Relaxed structures from a DFT study of Ta on Si's site paired with one Si vacancy in Ta2Si (I4/mcm)

They can include metastable forms and reference structures, such as a clean host or a free molecule. Learned potentials proposed many of the starting structures, and made any amorphous part.

A periodic cell (Si30Ta65), relaxed in r2SCAN:
95
Lattice="0 12.332 0 -12.332 0 0 -6.166 6.166 10.1026" pbc="T T T"
Ta -4.089 1.007 0.092
Ta -7.173 2.077 0.092
Ta -5.159 10.255 0.092
Ta -8.243 11.325 0.092
Si -9.292 3.135 1.229
Si -3.031 3.126 1.229
Si -9.301 9.206 1.229
Si -3.04 9.197 1.229
Si -12.332 6.166 1.256
Si -6.166 6.166 1.267
Si -12.332 12.332 1.267
Ta -6.166 12.333 2.206
Ta -11.335 2.104 2.531
Ta -5.095 2.321 2.516
Ta -13.326 4.097 2.532
Ta -7.245 4.107 2.522
Ta -10.263 5.172 2.532
Ta -4.061 5.169 2.531
Ta -8.271 7.163 2.531
Ta -2.069 7.16 2.532
Ta -11.338 8.235 2.532
Ta -5.087 8.225 2.522
Ta -7.236 10.012 2.516
Ta -13.329 10.227 2.531
Ta -10.273 11.253 2.522
Ta -3.846 11.262 2.516
Ta -8.486 13.402 2.516
Ta -2.059 13.411 2.522
Si -9.283 3.126 3.829
Si -3.04 3.116 3.829
Si -12.332 6.166 3.813
Si -6.166 6.166 3.785
Si -9.292 9.216 3.829
Si -3.05 9.206 3.829
Si -12.332 12.332 3.785
Ta -5.182 10.322 4.929
Ta -8.176 11.348 4.929
Ta -4.156 13.316 4.929
Ta -7.151 14.342 4.929
Ta -11.335 4.106 5.095
Ta -5.175 4.084 5.062
Ta -14.392 5.169 5.095
Ta -8.247 5.189 5.072
Ta -4.086 7.143 5.072
Ta -10.272 7.164 5.095
Ta -13.33 8.226 5.095
Ta -7.157 8.248 5.062
Ta -11.355 10.251 5.072
Ta -14.415 11.341 5.062
Ta -10.25 13.323 5.062
Ta -13.309 14.413 5.072
Si -6.166 12.332 6.227
Si -6.166 6.166 6.322
Si -15.441 9.242 6.306
Si -9.256 9.275 6.306
Si -12.332 12.332 6.322
Si -15.408 15.39 6.306
Si -9.224 15.422 6.306
Si -12.332 6.166 6.382
Ta -7.177 10.267 7.531
Ta -16.433 11.321 7.531
Ta -8.232 13.343 7.531
Ta -5.155 14.398 7.531
Ta -16.415 5.163 7.573
Ta -10.273 5.163 7.641
Ta -14.391 7.17 7.641
Ta -8.249 7.169 7.573
Ta -11.328 8.225 7.641
Ta -5.174 8.252 7.575
Ta -13.335 10.248 7.573
Ta -10.246 11.34 7.575
Ta -14.418 13.324 7.575
Ta -11.33 14.415 7.573
Ta -13.335 16.439 7.641
Ta -7.158 16.412 7.575
Si -6.166 6.166 8.832
Si -9.237 9.241 8.841
Si -15.407 9.26 8.841
Si -12.332 12.332 8.832
Si -6.166 12.332 8.786
Si -15.426 15.424 8.841
Si -9.258 15.404 8.841
Si -12.332 6.166 9.018
Ta -16.425 7.181 10.095
Ta -7.147 8.248 10.082
Ta -17.507 10.275 10.07
Ta -11.317 10.258 10.095
Ta -8.223 11.341 10.07
Ta -14.415 11.351 10.082
Ta -16.441 13.324 10.07
Ta -10.25 13.313 10.082
Ta -13.347 14.406 10.095
Ta -7.158 14.389 10.07
Ta -17.517 16.416 10.082
Ta -8.24 17.483 10.095

A periodic cell (Si30Ta65), relaxed in r2SCAN:
95
Lattice="0 12.332 0 -12.332 0 0 -6.166 6.166 10.1026" pbc="T T T"
Ta -2.076 5.172 0
Ta -10.247 7.165 0
Ta -4.086 7.172 0.005
Ta -7.158 8.242 0.002
Ta -1.002 8.25 0.01
Ta -11.323 10.247 0.001
Ta -2.07 11.329 0.001
Si -9.258 3.124 1.227
Si -3.046 3.087 1.235
Si -6.179 12.353 1.24
Si -12.331 6.172 1.267
Si -6.157 6.154 1.265
Si -9.243 9.248 1.252
Si -3.091 9.255 1.256
Si -12.328 12.327 1.26
Ta -5.106 2.14 2.433
Ta -8.354 13.354 2.405
Ta -11.344 2.091 2.504
Ta -13.328 4.089 2.525
Ta -7.183 4.069 2.522
Ta -10.257 5.173 2.516
Ta -4.074 5.161 2.53
Ta -8.243 7.159 2.511
Ta -2.076 7.177 2.522
Ta -11.325 8.242 2.531
Ta -5.157 8.233 2.529
Ta -13.336 10.249 2.519
Ta -7.158 10.246 2.505
Ta -10.255 11.301 2.524
Ta -4.101 11.331 2.514
Ta -2.074 13.335 2.523
Si -9.271 3.086 3.777
Si -3.073 3.071 3.79
Si -12.323 6.141 3.804
Si -6.182 6.143 3.794
Si -9.239 9.237 3.783
Si -3.091 9.252 3.793
Si -12.311 12.337 3.791
Ta -6.26 12.527 3.822
Ta -5.175 4.033 5.037
Ta -10.247 7.162 5.048
Ta -13.338 8.233 5.048
Ta -14.391 11.316 5.044
Ta -13.313 14.435 5.042
Ta -11.254 4.048 5.097
Ta -8.295 5.136 5.066
Ta -14.416 5.157 5.05
Ta -4.092 7.16 5.052
Ta -7.166 8.238 5.051
Ta -11.333 10.236 5.055
Ta -5.177 10.27 5.07
Ta -8.275 11.287 5.1
Ta -4.027 13.328 5.115
Ta -10.213 13.367 5.051
Ta -7.359 14.564 5.251
Si -12.322 6.148 6.309
Si -6.179 6.133 6.302
Si -9.244 9.227 6.325
Si -15.419 9.254 6.315
Si -12.309 12.351 6.3
Si -15.409 15.427 6.324
Si -6.187 12.366 6.367
Ta -10.228 5.122 7.547
Ta -11.24 14.455 7.506
Ta -7.248 16.381 7.537
Ta -16.419 5.158 7.568
Ta -14.405 7.167 7.569
Ta -8.248 7.155 7.574
Ta -11.332 8.246 7.568
Ta -5.169 8.218 7.568
Ta -7.156 10.238 7.604
Ta -13.327 10.27 7.572
Ta -16.414 11.337 7.597
Ta -10.255 11.316 7.573
Ta -14.402 13.346 7.564
Ta -8.282 13.336 7.633
Ta -5.168 14.446 7.622
Ta -13.316 16.394 7.576
Si -6.173 6.13 8.82
Si -12.317 6.157 8.817
Si -9.243 9.245 8.833
Si -15.423 9.255 8.821
Si -6.17 12.344 8.845
Si -12.309 12.37 8.814
Si -15.404 15.412 8.84
Si -9.253 15.42 8.822
Ta -16.43 7.188 10.095
Ta -10.241 7.158 10.069
Ta -7.157 8.227 10.082
Ta -13.338 8.263 10.052
Ta -17.505 10.259 10.097
Ta -11.316 10.267 10.085
Ta -14.388 11.336 10.088
Ta -11.337 16.423 10.094
Ta -14.42 17.5 10.067

A periodic cell (Si30Ta65), relaxed in r2SCAN:
95
Lattice="0 12.332 0 -12.332 0 0 -6.166 6.166 10.1026" pbc="T T T"
Ta -2.071 5.168 0.007
Ta -4.097 7.165 0.002
Ta -7.17 8.227 0.005
Ta -1.001 8.242 0.007
Ta -11.33 10.263 0.004
Ta -2.066 11.323 0.003
Si -9.255 3.109 1.234
Si -3.061 3.082 1.245
Si -9.258 9.247 1.247
Si -6.196 12.35 1.231
Si -6.181 6.128 1.281
Si -12.304 6.154 1.278
Si -3.085 9.238 1.26
Si -12.317 12.357 1.278
Ta -11.274 2.125 2.546
Ta -5.149 2.143 2.462
Ta -13.325 4.072 2.524
Ta -4.072 5.165 2.522
Ta -8.269 7.157 2.519
Ta -2.065 7.164 2.526
Ta -11.326 8.247 2.528
Ta -5.158 8.223 2.524
Ta -7.181 10.214 2.484
Ta -13.326 10.259 2.52
Ta -10.231 11.325 2.521
Ta -4.07 11.322 2.482
Ta -2.076 13.344 2.53
Ta -8.346 13.441 2.506
Ta -7.255 4.026 2.569
Ta -10.213 5.099 2.559
Si -3.08 3.082 3.786
Si -12.312 6.147 3.786
Si -6.185 6.138 3.785
Si -9.247 9.247 3.786
Si -3.084 9.251 3.786
Si -12.303 12.352 3.787
Ta -6.212 12.379 3.786
Ta -11.264 4.048 5.012
Ta -8.29 5.109 5.026
Ta -14.412 5.161 5.043
Ta -10.237 7.16 5.048
Ta -13.329 8.232 5.046
Ta -7.177 8.243 5.041
Ta -11.33 10.239 5.05
Ta -14.388 11.325 5.047
Ta -10.191 13.421 5.003
Ta -5.158 4.065 5.051
Ta -4.092 7.16 5.051
Ta -5.155 10.237 5.089
Ta -8.308 11.316 5.109
Ta -4.047 13.348 5.087
Ta -13.322 14.436 5.052
Ta -7.275 14.513 5.065
Si -12.319 6.138 6.293
Si -6.19 6.152 6.294
Si -9.247 9.227 6.327
Si -15.403 9.252 6.312
Si -12.293 12.348 6.29
Si -6.183 12.364 6.34
Si -15.412 15.425 6.324
Si -9.274 15.422 6.338
Ta -16.428 5.165 7.567
Ta -10.254 5.171 7.586
Ta -14.406 7.168 7.564
Ta -8.241 7.16 7.58
Ta -11.333 8.238 7.564
Ta -5.156 8.233 7.569
Ta -7.162 10.247 7.598
Ta -13.33 10.264 7.569
Ta -16.412 11.336 7.595
Ta -10.25 11.32 7.582
Ta -14.393 13.337 7.566
Ta -8.262 13.335 7.619
Ta -11.336 14.406 7.591
Ta -5.165 14.43 7.611
Ta -13.33 16.415 7.576
Ta -7.176 16.425 7.59
Si -12.334 6.168 8.829
Si -6.163 6.164 8.837
Si -9.244 9.245 8.837
Si -15.417 9.253 8.824
Si -12.328 12.329 8.837
Si -6.167 12.335 8.845
Si -15.411 15.412 8.837
Si -9.252 15.417 8.85
Ta -16.424 7.177 10.084
Ta -10.246 7.163 10.076
Ta -7.159 8.242 10.093
Ta -13.334 8.263 10.055
Ta -17.502 10.255 10.088
Ta -11.319 10.251 10.091
Ta -14.405 11.337 10.083
Ta -16.414 13.331 10.098
Ta -11.336 16.413 10.079
Ta -14.429 17.498 10.064

A periodic cell (Si30Ta65), relaxed in r2SCAN:
95
Lattice="0 12.332 0 -12.332 0 0 -6.166 6.166 10.1026" pbc="T T T"
Ta -10.246 1.014 0
Ta -10.247 7.185 0.003
Ta -4.089 7.199 0.015
Ta -1.006 8.241 0.03
Ta -11.312 10.253 0.01
Ta -2.091 11.331 0.006
Si -9.255 3.127 1.221
Si -3.041 3.109 1.231
Si -12.346 6.174 1.271
Si -6.167 6.156 1.269
Si -9.206 9.264 1.27
Si -3.108 9.286 1.277
Si -12.346 12.323 1.253
Si -6.195 12.39 1.346
Ta -5.059 2.145 2.405
Ta -8.424 13.315 2.385
Ta -11.381 2.095 2.471
Ta -13.349 4.102 2.542
Ta -4.088 5.149 2.544
Ta -10.271 5.204 2.493
Ta -8.228 7.18 2.528
Ta -2.1 7.189 2.529
Ta -11.316 8.255 2.52
Ta -5.2 8.259 2.531
Ta -13.348 10.245 2.526
Ta -10.296 11.289 2.516
Ta -2.086 13.344 2.517
Ta -7.171 4.045 2.55
Ta -7.151 10.357 2.604
Ta -4.166 11.412 2.591
Si -9.319 3.107 3.666
Si -3.092 3.074 3.809
Si -6.169 6.147 3.79
Si -12.337 6.158 3.795
Si -9.24 9.258 3.792
Si -3.116 9.27 3.789
Si -12.351 12.332 3.774
Ta -6.499 13.143 4.126
Ta -5.291 3.96 5.048
Ta -8.32 5.235 5.006
Ta -10.274 7.189 5.044
Ta -4.095 7.165 5.04
Ta -13.353 8.229 5.048
Ta -11.351 10.232 5.048
Ta -5.198 10.332 5.038
Ta -10.279 13.322 4.974
Ta -13.315 14.435 5.043
Ta -11.251 4.053 5.058
Ta -14.417 5.156 5.056
Ta -7.148 8.268 5.053
Ta -14.394 11.309 5.052
Ta -8.261 11.305 5.122
Ta -4.015 13.263 5.09
Ta -8.439 15.083 5.97
Si -12.312 6.135 6.307
Si -6.177 6.159 6.287
Si -15.425 9.245 6.301
Si -9.251 9.232 6.322
Si -12.325 12.344 6.304
Si -15.436 15.414 6.306
Si -6.144 12.264 6.431
Ta -10.171 5.085 7.506
Ta -11.226 14.432 7.492
Ta -5.205 14.412 7.545
Ta -16.434 5.163 7.552
Ta -14.393 7.151 7.567
Ta -8.239 7.165 7.579
Ta -11.338 8.234 7.571
Ta -5.149 8.234 7.554
Ta -7.156 10.202 7.625
Ta -13.328 10.267 7.576
Ta -16.379 11.312 7.603
Ta -10.295 11.287 7.581
Ta -14.403 13.355 7.569
Ta -13.324 16.383 7.565
Ta -8.268 13.158 7.711
Ta -7.106 16.524 7.69
Si -9.192 15.388 8.75
Si -12.297 6.143 8.819
Si -15.409 9.236 8.825
Si -9.26 9.237 8.843
Si -12.32 12.377 8.826
Si -15.427 15.417 8.827
Si -6.142 6.21 8.865
Si -6.124 12.328 8.875
Ta -10.251 7.16 10.09
Ta -13.342 8.245 10.066
Ta -7.167 8.25 10.099
Ta -17.497 10.252 10.099
Ta -11.33 10.271 10.086
Ta -14.398 11.336 10.093
Ta -8.237 11.337 10.096
Ta -13.314 14.435 10.099
Ta -11.306 16.442 10.099
Ta -14.384 17.494 10.081

A periodic cell (Si30Ta65), relaxed in r2SCAN:
95
Lattice="0 12.332 0 -12.332 0 0 -6.166 6.166 10.1026" pbc="T T T"
Ta -5.154 4.119 0
Ta -4.108 0.999 0.09
Ta -7.148 2.031 0.085
Ta -5.158 10.287 0.105
Ta -8.242 11.316 0.074
Si -2.988 3.148 1.19
Si -6.115 6.286 1.216
Si -9.32 9.16 1.181
Si -3.032 9.212 1.218
Si -12.347 12.341 1.25
Si -12.304 6.144 1.254
Si -9.241 3.06 1.393
Ta -4.928 2.306 2.507
Ta -13.304 4.092 2.525
Ta -7.177 4.45 2.499
Ta -4.048 5.201 2.521
Ta -8.262 7.161 2.523
Ta -2.056 7.163 2.524
Ta -11.35 8.2 2.529
Ta -5.072 8.302 2.522
Ta -7.298 9.981 2.527
Ta -13.343 10.235 2.528
Ta -10.489 10.998 2.531
Ta -3.826 11.287 2.523
Ta -6.213 12.298 2.457
Ta -8.915 12.912 2.491
Ta -2.048 13.429 2.526
Ta -11.355 2.145 2.571
Ta -10.223 5.117 2.564
Si -7.314 2.164 2.651
Si -12.316 6.143 3.813
Si -6.119 6.28 3.825
Si -3.034 9.214 3.836
Si -12.354 12.327 3.813
Si -2.995 3.147 3.853
Si -9.319 9.159 3.873
Ta -5.164 10.304 4.934
Ta -11.275 4.059 5.032
Ta -5.168 4.111 5.036
Ta -8.258 5.159 5.025
Ta -8.237 11.325 4.963
Ta -4.13 13.331 4.953
Ta -10.26 13.358 5.049
Ta -14.39 5.186 5.097
Ta -10.26 7.127 5.113
Ta -4.067 7.165 5.086
Ta -13.335 8.194 5.098
Ta -7.173 8.284 5.098
Ta -11.404 10.205 5.126
Ta -14.424 11.339 5.072
Ta -13.299 14.422 5.093
Ta -7.171 14.357 5.061
Si -6.176 12.303 6.209
Si -9.236 15.419 6.241
Si -6.184 6.17 6.311
Si -15.427 9.247 6.323
Si -9.281 9.259 6.327
Si -12.331 12.329 6.322
Si -15.421 15.404 6.304
Si -12.321 6.126 6.369
Ta -7.182 10.247 7.533
Ta -16.429 11.319 7.535
Ta -8.242 13.334 7.539
Ta -5.169 14.382 7.516
Ta -16.424 5.168 7.556
Ta -10.26 5.155 7.624
Ta -14.391 7.172 7.637
Ta -8.26 7.166 7.58
Ta -11.335 8.212 7.64
Ta -5.157 8.245 7.586
Ta -13.335 10.251 7.596
Ta -10.253 11.336 7.588
Ta -14.422 13.333 7.568
Ta -11.326 14.416 7.566
Ta -13.349 16.417 7.63
Ta -7.173 16.416 7.559
Si -6.178 6.155 8.821
Si -9.248 9.241 8.845
Si -12.337 12.346 8.831
Si -6.163 12.311 8.778
Si -15.453 15.421 8.822
Si -9.258 15.416 8.825
Si -15.391 9.251 8.88
Si -12.335 6.146 8.97
Ta -16.434 13.299 10.046
Ta -17.569 16.379 10.035
Ta -16.442 7.179 10.067
Ta -7.133 8.252 10.059
Ta -17.476 10.256 10.079
Ta -14.42 11.348 10.091
Ta -8.214 11.355 10.062
Ta -10.228 13.333 10.063
Ta -13.346 14.447 10.052
Ta -7.166 14.367 10.063
Ta -8.251 17.496 10.088

A periodic cell (Si30Ta65), relaxed in r2SCAN:
95
Lattice="0 12.332 0 -12.332 0 0 -6.166 6.166 10.1026" pbc="T T T"
Ta -4.069 7.172 0.013
Ta -7.159 8.219 0.002
Ta -1.052 8.27 0.006
Ta -4.089 1.004 0.075
Ta -7.163 2.026 0.104
Ta -8.198 11.331 0.085
Si -9.293 3.116 1.203
Si -3.008 3.17 1.166
Si -6.208 6.05 1.213
Si -12.344 6.187 1.225
Si -9.332 9.183 1.185
Si -12.305 12.334 1.226
Si -5.014 10.166 2.388
Ta -11.316 2.094 2.51
Ta -5.029 2.348 2.511
Ta -7.255 4.027 2.516
Ta -13.309 4.129 2.51
Ta -10.271 5.167 2.514
Ta -4.065 5.169 2.515
Ta -8.279 7.129 2.517
Ta -2.105 7.213 2.474
Ta -5.149 7.88 2.539
Ta -11.355 8.238 2.514
Ta -7.4 10.023 2.531
Ta -13.304 10.185 2.467
Ta -10.279 11.232 2.512
Ta -3.412 11.75 2.547
Ta -8.501 13.374 2.515
Ta -1.839 13.663 2.507
Ta -6.114 12.364 2.58
Si -3.086 9.27 3.646
Si -9.295 3.117 3.821
Si -6.212 6.044 3.822
Si -12.355 6.185 3.784
Si -9.34 9.182 3.848
Si -12.313 12.321 3.788
Si -3.007 3.169 3.857
Ta -8.219 11.331 4.948
Ta -7.169 14.375 4.933
Ta -7.173 8.21 5.038
Ta -5.179 10.299 4.954
Ta -4.085 13.346 4.964
Ta -5.147 4.049 5.089
Ta -11.327 4.129 5.078
Ta -14.391 5.197 5.095
Ta -8.265 5.163 5.078
Ta -10.279 7.14 5.079
Ta -4.073 7.147 5.05
Ta -13.349 8.239 5.062
Ta -11.36 10.243 5.082
Ta -14.384 11.317 5.074
Ta -10.243 13.332 5.052
Ta -13.257 14.448 5.106
Si -6.158 12.349 6.17
Si -6.156 6.149 6.31
Si -15.434 9.245 6.261
Si -9.245 9.255 6.296
Si -12.315 12.341 6.32
Si -15.372 15.406 6.319
Si -9.235 15.412 6.316
Si -12.33 6.184 6.363
Ta -5.158 8.245 7.545
Ta -7.158 10.284 7.501
Ta -16.434 11.324 7.504
Ta -8.233 13.34 7.517
Ta -5.144 14.411 7.511
Ta -16.403 5.163 7.573
Ta -10.251 5.161 7.602
Ta -14.396 7.176 7.606
Ta -8.24 7.16 7.553
Ta -11.311 8.248 7.609
Ta -13.336 10.251 7.555
Ta -10.234 11.33 7.561
Ta -14.401 13.327 7.584
Ta -11.32 14.412 7.581
Ta -13.324 16.445 7.625
Ta -7.167 16.412 7.575
Si -6.162 6.166 8.818
Si -15.398 9.248 8.818
Si -9.212 9.237 8.814
Si -12.309 12.326 8.831
Si -6.172 12.369 8.772
Si -15.405 15.423 8.837
Si -12.317 6.192 8.932
Si -9.257 15.408 8.899
Ta -7.09 8.29 10.015
Ta -11.321 10.212 10.043
Ta -17.491 10.302 10.043
Ta -8.233 11.368 10.028
Ta -16.435 13.309 10.044
Ta -17.526 16.405 10.047
Ta -16.402 7.157 10.069
Ta -14.426 11.331 10.055
Ta -11.321 16.47 10.081
Ta -8.234 17.47 10.092
